Relaxed structures from a DFT study of C on Ga's site at the As core of the 90° Shockley partial in GaAs (F-43m)

They can include metastable forms and reference structures, such as a clean host or a free molecule. Learned potentials proposed many of the starting structures, and made any amorphous part.

The defect in the dipole's cell (As288CGa287, charge +1), relaxed in r2SCAN:
576
Lattice="19.6274 -19.6999 0.0151 21.968 19.6999 -0.0305 0 0 16.0337" pbc="T T T"
As 17.991 -10.234 0.004
Ga 20.308 -9.423 0.004
As 20.329 -6.968 0.004
As 27.201 -6.993 0
Ga 15.7 -6.151 0
Ga 29.504 -6.203 0.018
Ga 8.603 -6.145 0.018
Ga 22.645 -6.15 0.002
As 29.549 -3.751 0.013
As 36.223 -3.779 -0.008
As 8.509 -3.681 0.018
As 22.753 -3.691 -0.001
Ga 3.813 -2.874 0.011
Ga 18.181 -2.872 0.001
As 18.517 -0.425 0
Ga 1.118 0.42 0.013
Ga 35.901 0.472 -0.006
As 21.128 2.874 -0.006
As 14.352 3 -0.007
Ga 23.459 3.708 -0.008
Ga 16.638 3.756 -0.002
Ga 37.833 3.752 -0.006
As 16.71 6.191 0.006
As 23.582 6.163 -0.002
Ga 32.977 6.812 0.014
Ga 19.004 6.999 -0.002
Ga 25.917 6.967 0.006
As 12.137 9.415 -0.012
As 19.022 9.447 0.002
As 25.949 9.43 0
Ga 14.431 10.216 0.025
Ga 28.277 10.245 0.014
Ga 21.32 10.271 -0.005
As 21.278 12.729 -0.009
As 28.25 12.712 -0.006
Ga 16.685 13.476 -0.01
Ga 23.584 13.543 -0.013
As 23.474 16 -0.024
Ga 18.838 16.826 -0.011
As 11.01 -10.355 0.055
As 3.462 -0.42 0.067
Ga 7.903 0.406 0.063
As 30.614 6.032 0.057
As 14.401 12.657 0.068
Ga 31.852 -3.003 0.21
As 35.462 3.022 0.25
Ga 30.559 3.529 0.206
Ga 13.89 0.617 0.256
As 32.34 -0.616 0.73
Ga 11.63 0.609 1.319
As 34.632 -0.632 1.744
Ga 12.176 -6.073 1.945
As 12.235 -3.586 1.857
Ga 24.304 0.424 1.933
As 10.968 2.93 1.899
Ga 8.71 7.011 1.948
As 17.04 -16.798 2.005
Ga 19.336 -15.969 2.012
As 19.199 -13.521 2.009
As 26.054 -13.507 1.989
Ga 14.563 -12.742 2.011
Ga 21.501 -12.706 2.008
As 14.485 -10.267 2.006
As 21.452 -10.254 2.006
As 28.311 -10.259 1.99
Ga 30.619 -9.507 2.002
Ga 9.828 -9.437 2.027
Ga 16.82 -9.434 2.013
Ga 23.752 -9.432 2.007
As 30.603 -7.082 2.009
As 16.843 -6.967 2.018
As 23.767 -6.984 2.005
As 9.835 -6.936 2.015
Ga 19.18 -6.152 2.011
Ga 26.069 -6.182 2.002
As 5.025 -3.68 2.024
As 19.297 -3.693 2.017
As 26.143 -3.732 1.998
Ga 28.442 -2.956 2.013
Ga 35.082 -3.042 2.006
Ga 21.634 -2.859 2.002
Ga 14.673 -2.824 1.981
As 28.719 -0.514 1.955
As 21.95 -0.411 1.984
Ga 17.484 0.421 2.026
Ga 39.298 0.445 1.974
As 4.244 2.87 1.998
As 17.708 2.875 2.004
As 24.607 2.87 1.988
Ga 20.013 3.706 2.003
Ga 26.978 3.653 2
Ga 6.496 3.755 1.961
Ga 13.211 3.823 1.974
C 34.876 3.866 1.966
As 34.306 5.795 1.984
As 27.092 6.126 2.002
As 13.273 6.241 2.003
As 20.126 6.161 2.003
Ga 29.449 6.922 2.042
Ga 15.577 6.992 2.011
Ga 22.436 6.989 2.003
As 15.582 9.429 2.025
As 22.471 9.449 2.001
As 29.467 9.41 2.014
Ga 17.871 10.251 2.008
Ga 24.788 10.267 2.001
As 17.83 12.701 2.007
As 24.761 12.729 1.995
Ga 20.114 13.537 1.996
Ga 27.081 13.557 2
As 20.004 15.996 1.983
Ga 22.29 16.818 1.979
As 21.979 19.276 1.982
Ga 32.884 -6.294 2.115
Ga 7.347 -2.814 2.061
As 15.188 -0.407 2.062
Ga 4.648 0.422 2.061
As 32.83 -3.866 2.237
As 7.034 -0.356 2.201
As 31.755 2.69 2.174
Ga 30.908 0.449 2.451
As 11.755 -0.375 3.651
As 35.403 3.035 3.694
Ga 35.635 0.506 3.754
Ga 11.178 -2.771 3.914
As 38.044 -0.387 3.892
Ga 27.601 0.39 3.912
Ga 9.86 3.805 3.931
As 9.852 6.234 3.945
As 20.458 -16.821 4.02
Ga 22.746 -15.99 4.022
As 15.731 -13.523 4.021
As 22.633 -13.542 4.015
Ga 18.047 -12.7 4.019
Ga 24.922 -12.719 4.009
As 11.009 -10.367 3.987
As 24.873 -10.275 4.009
As 17.99 -10.248 4.014
Ga 27.167 -9.478 4
Ga 13.306 -9.416 3.999
Ga 20.307 -9.433 4.011
As 20.33 -6.979 4.011
As 27.158 -7.047 4.007
As 13.322 -6.923 3.981
Ga 29.467 -6.335 4.014
Ga 22.642 -6.153 4.008
Ga 15.678 -6.122 4.019
Ga 8.677 -6.036 4.022
As 29.447 -3.924 4.003
As 36.232 -3.75 4.024
As 15.77 -3.652 4.03
As 22.747 -3.7 4.005
As 8.698 -3.521 4.027
Ga 3.788 -2.886 4.018
Ga 18.152 -2.853 4.018
Ga 25.059 -2.882 4.001
As 3.455 -0.429 4.018
As 25.308 -0.431 3.979
Ga 1.137 0.425 3.996
Ga 20.855 0.424 4.021
As 28.081 2.81 4.039
As 14.285 2.875 3.961
As 21.138 2.875 4.006
As 7.577 2.991 3.989
Ga 30.502 3.529 4.047
Ga 16.58 3.693 4.004
Ga 23.471 3.703 4
Ga 37.804 3.729 3.95
As 16.682 6.147 4.013
As 23.594 6.165 4.002
Ga 32.973 6.794 3.987
Ga 12.142 7.022 4.005
Ga 18.982 6.971 4.007
Ga 25.929 6.979 4
As 12.133 9.448 4.011
As 19.01 9.424 4.008
As 25.97 9.45 4.001
Ga 14.441 10.204 4.038
Ga 21.309 10.257 4.005
Ga 28.304 10.284 4.006
As 21.27 12.715 3.999
As 28.307 12.77 3.997
Ga 16.685 13.495 4.019
Ga 23.574 13.531 3.996
As 23.457 15.987 3.987
Ga 18.839 16.852 3.968
As 18.503 -0.408 4.07
Ga 14.054 0.406 4.053
As 30.599 6.03 4.056
As 14.421 12.634 4.077
Ga 31.647 -3.025 4.243
Ga 8.062 0.603 4.275
As 31.115 -0.631 4.758
Ga 10.317 0.6 5.34
As 28.826 -0.631 5.766
As 34.782 -0.383 5.868
Ga 39.238 0.426 5.914
As 10.944 2.922 5.911
Ga 34.175 3.726 5.926
As 16.954 -16.819 6.007
Ga 19.275 -15.992 6.012
As 19.182 -13.538 6.027
As 26.056 -13.504 6.026
Ga 14.537 -12.696 6.015
Ga 21.488 -12.721 6.023
As 21.441 -10.266 6.019
As 28.318 -10.255 6.004
As 14.495 -10.234 6.004
Ga 9.835 -9.458 6.002
Ga 30.619 -9.474 6.032
Ga 16.826 -9.421 6.015
Ga 23.741 -9.443 6.011
As 9.838 -6.95 6.013
As 16.856 -6.963 6.01
As 23.756 -6.995 6.014
As 30.612 -7.043 6.039
Ga 19.189 -6.151 6.014
Ga 26.06 -6.206 6.012
Ga 12.173 -6.075 6.003
As 26.116 -3.761 6.013
As 5.002 -3.709 6.014
As 19.307 -3.695 6.011
As 12.224 -3.582 6.002
Ga 28.414 -3.033 5.989
Ga 21.642 -2.864 6.012
Ga 35.073 -2.877 5.985
Ga 7.312 -2.836 6.012
As 21.962 -0.417 6.021
Ga 4.483 0.419 6.048
Ga 24.28 0.437 6.005
As 4.243 2.878 6.014
As 17.689 2.869 6.013
As 24.592 2.881 6.019
Ga 13.233 3.722 5.972
Ga 20.007 3.695 6.008
Ga 26.945 3.69 6.013
Ga 6.506 3.758 6.021
As 13.261 6.168 5.993
As 20.122 6.155 6.012
As 27.082 6.15 6.011
As 34.177 6.165 6.025
Ga 29.437 6.947 6.031
Ga 8.718 7.007 5.967
Ga 15.558 6.969 6.019
Ga 22.436 6.98 6.006
As 15.576 9.411 6.039
As 22.469 9.439 6.007
As 29.463 9.425 6.014
Ga 17.869 10.234 6.013
Ga 24.787 10.253 6.005
As 17.836 12.683 6.011
As 24.752 12.714 5.999
Ga 20.113 13.544 5.998
Ga 27.07 13.534 5.995
As 19.995 16.006 5.979
Ga 22.283 16.829 5.986
As 21.97 19.289 5.956
Ga 32.906 -6.265 6.09
Ga 14.634 -2.794 6.056
As 6.77 -0.418 6.096
Ga 17.32 0.424 6.07
As 31.87 2.824 6.104
As 32.872 -3.826 6.162
As 14.925 -0.341 6.196
Ga 32.53 0.458 6.431
As 10.195 -0.403 7.656
Ga 10.82 -2.797 7.914
As 25.494 -0.42 7.94
Ga 27.89 0.416 7.896
Ga 35.926 0.418 7.863
As 35.43 2.849 7.944
Ga 9.876 3.773 7.93
As 20.429 -16.824 8.023
Ga 22.724 -15.995 8.026
As 15.693 -13.525 8.027
As 22.637 -13.539 8.025
Ga 18.014 -12.704 8.027
Ga 24.918 -12.678 8.018
As 10.989 -10.262 8.037
As 17.978 -10.246 8.024
As 24.887 -10.236 8.017
Ga 13.32 -9.421 8.013
Ga 20.298 -9.431 8.022
Ga 27.191 -9.435 8.007
As 20.327 -6.973 8.023
As 27.206 -6.988 8.017
As 13.356 -6.949 7.99
Ga 22.644 -6.15 8.02
Ga 29.509 -6.196 8.036
Ga 8.605 -6.148 8.021
Ga 15.703 -6.143 8.018
As 36.211 -3.755 7.986
As 8.51 -3.683 8.028
As 15.824 -3.686 8.014
As 22.758 -3.69 8.019
As 29.563 -3.74 8.029
Ga 3.81 -2.874 8.028
Ga 18.183 -2.869 8.02
Ga 25.078 -2.862 8.012
As 18.518 -0.423 8.02
As 38.22 -0.424 7.957
Ga 1.104 0.419 8.029
Ga 20.84 0.427 8.007
As 7.632 2.878 8.001
As 21.128 2.876 8.019
As 28.183 2.855 7.982
As 14.353 3.001 8.01
Ga 23.459 3.711 8.02
Ga 37.746 3.72 7.99
Ga 16.637 3.757 8.016
As 30.604 6.099 8.047
As 9.848 6.205 7.964
As 16.711 6.192 8.023
As 23.584 6.166 8.016
Ga 12.145 6.985 7.995
Ga 19.004 7.002 8.017
Ga 25.919 6.972 8.017
Ga 32.935 6.955 8.026
As 12.138 9.416 8.005
As 25.952 9.433 8.015
As 19.022 9.451 8.022
Ga 14.432 10.218 8.042
Ga 28.282 10.245 8.022
Ga 21.321 10.273 8.011
As 21.277 12.73 8.005
As 28.251 12.711 8.007
Ga 16.68 13.495 8.001
Ga 23.583 13.543 8.004
As 23.47 16.001 7.992
Ga 18.842 16.811 7.992
As 3.454 -0.42 8.084
Ga 7.903 0.403 8.081
Ga 30.594 3.616 8.09
As 14.403 12.659 8.083
Ga 31.872 -3 8.225
Ga 13.89 0.618 8.273
As 32.428 -0.609 8.722
Ga 11.631 0.609 9.335
As 34.72 -0.585 9.751
As 12.236 -3.579 9.873
As 10.97 2.93 9.916
As 16.966 -16.809 10.021
Ga 19.279 -15.982 10.027
As 19.181 -13.53 10.026
As 26.056 -13.507 10.005
Ga 14.479 -12.739 10.029
Ga 21.486 -12.712 10.024
As 14.475 -10.26 10.024
As 21.448 -10.258 10.023
As 28.314 -10.257 10.007
Ga 30.622 -9.502 10.019
Ga 9.819 -9.4 10.045
Ga 16.81 -9.431 10.03
Ga 23.75 -9.431 10.023
As 30.61 -7.075 10.026
As 16.843 -6.964 10.035
As 23.773 -6.979 10.022
As 9.832 -6.912 10.031
Ga 19.18 -6.151 10.028
Ga 26.078 -6.172 10.018
Ga 12.179 -6.064 9.961
As 5.024 -3.682 10.041
As 19.301 -3.691 10.034
As 26.165 -3.716 10.015
Ga 35.103 -3.007 10.02
Ga 21.638 -2.856 10.02
Ga 28.47 -2.931 10.03
Ga 14.674 -2.819 9.998
As 28.783 -0.474 9.966
As 21.963 -0.408 10.002
Ga 17.483 0.424 10.044
Ga 24.32 0.429 9.951
Ga 39.269 0.44 9.982
As 4.24 2.867 10.013
As 17.707 2.878 10.022
As 24.634 2.875 10.007
Ga 34.15 3.573 10.022
Ga 20.011 3.709 10.022
Ga 27.015 3.664 10.018
Ga 6.494 3.755 9.976
Ga 13.212 3.823 9.99
As 27.091 6.134 10.02
As 34.112 6.072 10.009
As 13.274 6.241 10.02
As 20.129 6.164 10.021
Ga 8.713 7.013 9.964
Ga 15.577 6.994 10.028
Ga 22.44 6.994 10.021
As 15.581 9.431 10.042
As 29.467 9.421 10.032
As 22.473 9.453 10.019
Ga 17.867 10.263 10.025
Ga 24.792 10.268 10.019
As 17.822 12.716 10.022
As 24.762 12.73 10.012
Ga 20.113 13.535 10.012
Ga 27.084 13.554 10.017
As 19.997 15.989 9.998
Ga 22.281 16.818 9.995
As 21.959 19.277 9.997
Ga 32.891 -6.285 10.13
Ga 7.348 -2.82 10.078
As 15.188 -0.404 10.08
Ga 4.641 0.419 10.078
Ga 29.439 6.935 10.06
As 7.03 -0.361 10.217
As 31.706 2.775 10.156
As 32.853 -3.853 10.251
Ga 31.03 0.399 10.462
As 11.754 -0.374 11.669
Ga 11.178 -2.771 11.933
As 38.074 -0.417 11.93
Ga 27.644 0.403 11.926
Ga 35.693 0.441 11.911
Ga 9.861 3.804 11.945
As 20.439 -16.822 12.028
Ga 22.733 -15.992 12.032
As 15.691 -13.536 12.024
As 22.632 -13.543 12.025
Ga 18.014 -12.712 12.026
Ga 24.921 -12.719 12.022
As 10.99 -10.271 12.041
As 17.981 -10.255 12.028
As 24.874 -10.274 12.024
Ga 27.168 -9.475 12.015
Ga 13.311 -9.393 12.02
Ga 20.3 -9.437 12.027
As 20.331 -6.981 12.026
As 27.163 -7.043 12.023
As 13.326 -6.905 12.001
Ga 29.471 -6.329 12.029
Ga 22.644 -6.152 12.024
Ga 15.681 -6.113 12.036
As 29.461 -3.915 12.019
As 22.757 -3.696 12.02
As 15.773 -3.646 12.046
As 8.699 -3.523 12.05
Ga 3.785 -2.886 12.034
Ga 25.072 -2.874 12.015
Ga 18.154 -2.849 12.033
As 3.445 -0.429 12.035
As 25.341 -0.421 11.991
Ga 1.121 0.423 12.013
Ga 20.857 0.427 12.034
As 28.151 2.826 12.049
As 14.285 2.876 11.978
As 21.144 2.877 12.019
As 7.579 2.989 12.002
Ga 16.579 3.695 12.021
Ga 23.479 3.706 12.012
Ga 37.745 3.709 11.994
As 16.683 6.149 12.03
As 9.853 6.234 11.961
As 23.599 6.168 12.02
Ga 32.938 6.941 12.011
Ga 12.143 7.023 12.021
Ga 18.982 6.975 12.022
Ga 25.935 6.981 12.026
As 12.134 9.449 12.027
As 19.009 9.429 12.022
As 25.974 9.452 12.021
Ga 21.309 10.26 12.023
Ga 28.309 10.282 12.034
As 21.268 12.718 12.018
As 28.309 12.768 12.019
Ga 16.68 13.512 12.039
Ga 23.573 13.532 12.013
As 23.452 15.988 12.003
Ga 18.845 16.83 11.997
Ga 8.678 -6.038 12.052
As 36.221 -3.73 12.059
As 18.505 -0.404 12.085
Ga 14.053 0.408 12.07
As 35.404 2.878 12.07
As 30.601 6.089 12.094
Ga 14.441 10.207 12.055
As 14.421 12.637 12.094
Ga 30.582 3.605 12.17
Ga 31.667 -3.03 12.257
Ga 8.062 0.601 12.29
As 31.153 -0.627 12.784
Ga 10.317 0.601 13.358
As 28.849 -0.621 13.787
As 10.943 2.923 13.927
As 16.963 -16.818 14.023
Ga 19.282 -15.99 14.035
As 19.185 -13.536 14.028
As 26.056 -13.504 14.039
Ga 14.539 -12.694 14.031
Ga 21.49 -12.719 14.031
As 21.443 -10.265 14.033
As 28.318 -10.255 14.019
As 14.496 -10.232 14.021
Ga 30.619 -9.474 14.047
Ga 16.828 -9.42 14.029
Ga 23.743 -9.441 14.026
As 16.856 -6.962 14.025
As 23.758 -6.992 14.029
Ga 26.063 -6.202 14.028
Ga 12.173 -6.074 14.028
Ga 19.189 -6.15 14.028
As 26.123 -3.756 14.028
As 5.001 -3.709 14.03
As 19.308 -3.694 14.024
As 12.225 -3.581 14.022
Ga 28.422 -3.025 14.004
Ga 21.644 -2.863 14.024
Ga 7.312 -2.837 14.031
As 21.965 -0.415 14.03
As 34.8 -0.387 14.005
Ga 24.285 0.438 14.01
Ga 39.236 0.426 13.952
As 4.243 2.878 14.021
As 17.689 2.869 14.028
As 24.604 2.881 14.023
Ga 13.232 3.722 13.989
Ga 20.007 3.696 14.02
Ga 26.963 3.687 14.023
Ga 6.506 3.758 14.032
As 27.087 6.148 14.039
As 13.261 6.169 14.01
As 20.122 6.155 14.025
As 34.179 6.164 14.005
Ga 8.718 7.007 13.982
Ga 15.558 6.969 14.035
Ga 22.436 6.98 14.022
As 22.469 9.44 14.024
Ga 17.868 10.235 14.027
Ga 24.787 10.253 14.023
As 17.835 12.683 14.025
As 24.752 12.714 14.015
Ga 20.112 13.544 14.022
Ga 27.07 13.534 14.015
As 19.996 16.006 14.012
Ga 22.284 16.828 14.007
As 21.967 19.289 13.986
Ga 9.835 -9.455 14.072
As 30.612 -7.043 14.056
As 9.838 -6.948 14.057
Ga 32.906 -6.265 14.107
Ga 35.08 -2.879 14.06
Ga 14.634 -2.793 14.074
As 6.77 -0.418 14.112
Ga 4.483 0.42 14.061
Ga 17.32 0.425 14.085
Ga 29.443 6.942 14.091
As 15.575 9.411 14.055
As 29.465 9.422 14.05
As 32.874 -3.826 14.189
As 14.925 -0.34 14.213
As 31.879 2.825 14.225
Ga 34.185 3.727 14.156
Ga 32.534 0.451 14.492
As 10.195 -0.403 15.674
Ga 10.82 -2.798 15.933
Ga 27.86 0.408 15.925
Ga 9.874 3.774 15.946
As 20.452 -16.822 16.034
Ga 22.741 -15.992 16.038
As 15.742 -13.503 16.028
As 22.639 -13.537 16.037
Ga 18.054 -12.686 16.034
Ga 24.919 -12.678 16.032
As 24.887 -10.236 16.032
Ga 13.317 -9.441 16.033
Ga 27.189 -9.438 16.023
As 13.352 -6.964 16.009
As 15.822 -3.692 16.03
Ga 25.071 -2.868 16.025
As 25.473 -0.428 15.952
As 38.203 -0.397 16.003
Ga 20.839 0.426 16.017
As 28.147 2.84 16.004
As 7.63 2.88 16.015
As 9.846 6.206 15.981
Ga 12.143 6.984 16.011
